Relaxed surfaces of Ta2AlC (P63/mmc)

Miller indices refer to the conventional cell with roughly a = 3.1 Å, c = 13.9 Å. A slab's termination, or an adsorbate's site, needn't be the most stable one. Unless it was free, the lattice is the bulk crystal's, which may come from another functional.

A (10-10) slab (6 Al, 6 C and 12 Ta atoms), relaxed in r2SCAN:
24
Lattice="3.0747 0 0 0 13.9324 0 0 0 23.7758" pbc="T T F"
Al 1.537 3.483 7.728
Ta 0 1.235 8.517
Ta 0 5.731 8.517
C 1.537 7.099 9.091
C 1.537 13.799 9.091
Ta 0 8.174 10.145
Ta 0 12.725 10.145
Al 0 3.483 10.23
Ta 1.537 1.26 10.983
Ta 1.537 5.706 10.983
Al 1.537 10.449 10.96
C 0 0 11.888
C 0 6.966 11.888
Al 1.537 3.483 12.816
Ta 1.537 8.226 12.793
Ta 1.537 12.672 12.793
Al 0 10.449 13.546
Ta 0 1.208 13.631
Ta 0 5.759 13.631
C 1.537 0.133 14.685
C 1.537 6.833 14.685
Ta 0 8.201 15.259
Ta 0 12.697 15.259
Al 1.537 10.449 16.048

A (10-10) slab with H added as an adsorbate (12 Al, 12 C, 1 H and 24 Ta atoms), relaxed in r2SCAN with the first 32 atoms held:
49
Lattice="6.1494 0 0 0 13.9324 0 0 0 23.7758" pbc="T T F"
Al 1.537 3.483 6.478
Al 4.612 3.483 6.478
Ta 0 1.235 7.267
Ta 3.075 1.235 7.267
Ta 0 5.731 7.267
Ta 3.075 5.731 7.267
C 1.537 7.099 7.841
C 4.612 7.099 7.841
C 1.537 13.799 7.841
C 4.612 13.799 7.841
Ta 0 8.174 8.895
Ta 3.075 8.174 8.895
Ta 0 12.725 8.895
Ta 3.075 12.725 8.895
Al 0 3.483 8.98
Al 3.075 3.483 8.98
Ta 1.537 1.26 9.733
Ta 4.612 1.26 9.733
Ta 1.537 5.706 9.733
Ta 4.612 5.706 9.733
Al 1.537 10.449 9.71
Al 4.612 10.449 9.71
C 0 0 10.638
C 3.075 0 10.638
C 0 6.966 10.638
C 3.075 6.966 10.638
Ta 1.537 8.226 11.543
Ta 4.612 8.226 11.543
Ta 1.537 12.672 11.543
Ta 4.612 12.672 11.543
Al 1.537 3.483 11.566
Al 4.612 3.483 11.566
Al 0.014 10.441 12.271
Al 3.061 10.441 12.271
Ta 3.077 1.212 12.376
Ta 6.147 1.212 12.376
Ta 0.002 5.76 12.379
Ta 3.072 5.76 12.379
C 4.612 0.139 13.432
C 1.537 0.15 13.431
C 1.537 6.838 13.427
C 4.612 6.814 13.42
Ta 0.001 8.178 14.034
Ta 3.073 8.178 14.034
Ta 0.014 12.711 14.005
Ta 3.061 12.711 14.005
Al 4.612 10.547 14.659
Al 1.537 10.45 14.817
H 4.612 8.77 15.236

A (10-10) slab with H added as an adsorbate (12 Al, 12 C, 1 H and 24 Ta atoms), relaxed in r2SCAN with the first 32 atoms held:
49
Lattice="6.1494 0 0 0 13.9324 0 0 0 23.7758" pbc="T T F"
Al 1.537 3.483 6.478
Al 4.612 3.483 6.478
Ta 0 1.235 7.267
Ta 3.075 1.235 7.267
Ta 0 5.731 7.267
Ta 3.075 5.731 7.267
C 1.537 7.099 7.841
C 4.612 7.099 7.841
C 1.537 13.799 7.841
C 4.612 13.799 7.841
Ta 0 8.174 8.895
Ta 3.075 8.174 8.895
Ta 0 12.725 8.895
Ta 3.075 12.725 8.895
Al 0 3.483 8.98
Al 3.075 3.483 8.98
Ta 1.537 1.26 9.733
Ta 4.612 1.26 9.733
Ta 1.537 5.706 9.733
Ta 4.612 5.706 9.733
Al 1.537 10.449 9.71
Al 4.612 10.449 9.71
C 0 0 10.638
C 3.075 0 10.638
C 0 6.966 10.638
C 3.075 6.966 10.638
Ta 1.537 8.226 11.543
Ta 4.612 8.226 11.543
Ta 1.537 12.672 11.543
Ta 4.612 12.672 11.543
Al 1.537 3.483 11.566
Al 4.612 3.483 11.566
Al 0 10.435 12.343
Al 3.075 10.458 12.257
Ta 0 1.206 12.38
Ta 3.075 1.203 12.381
Ta 0 5.78 12.39
Ta 3.075 5.771 12.384
C 1.542 0.129 13.435
C 4.607 0.129 13.435
C 1.532 6.861 13.427
C 4.617 6.861 13.427
Ta 3.075 8.255 13.947
Ta 0 12.705 14.002
Ta 3.075 12.684 14.012
Ta 0 8.22 14.121
Al 1.507 10.439 14.793
Al 4.642 10.439 14.793
H 0 9.299 15.672
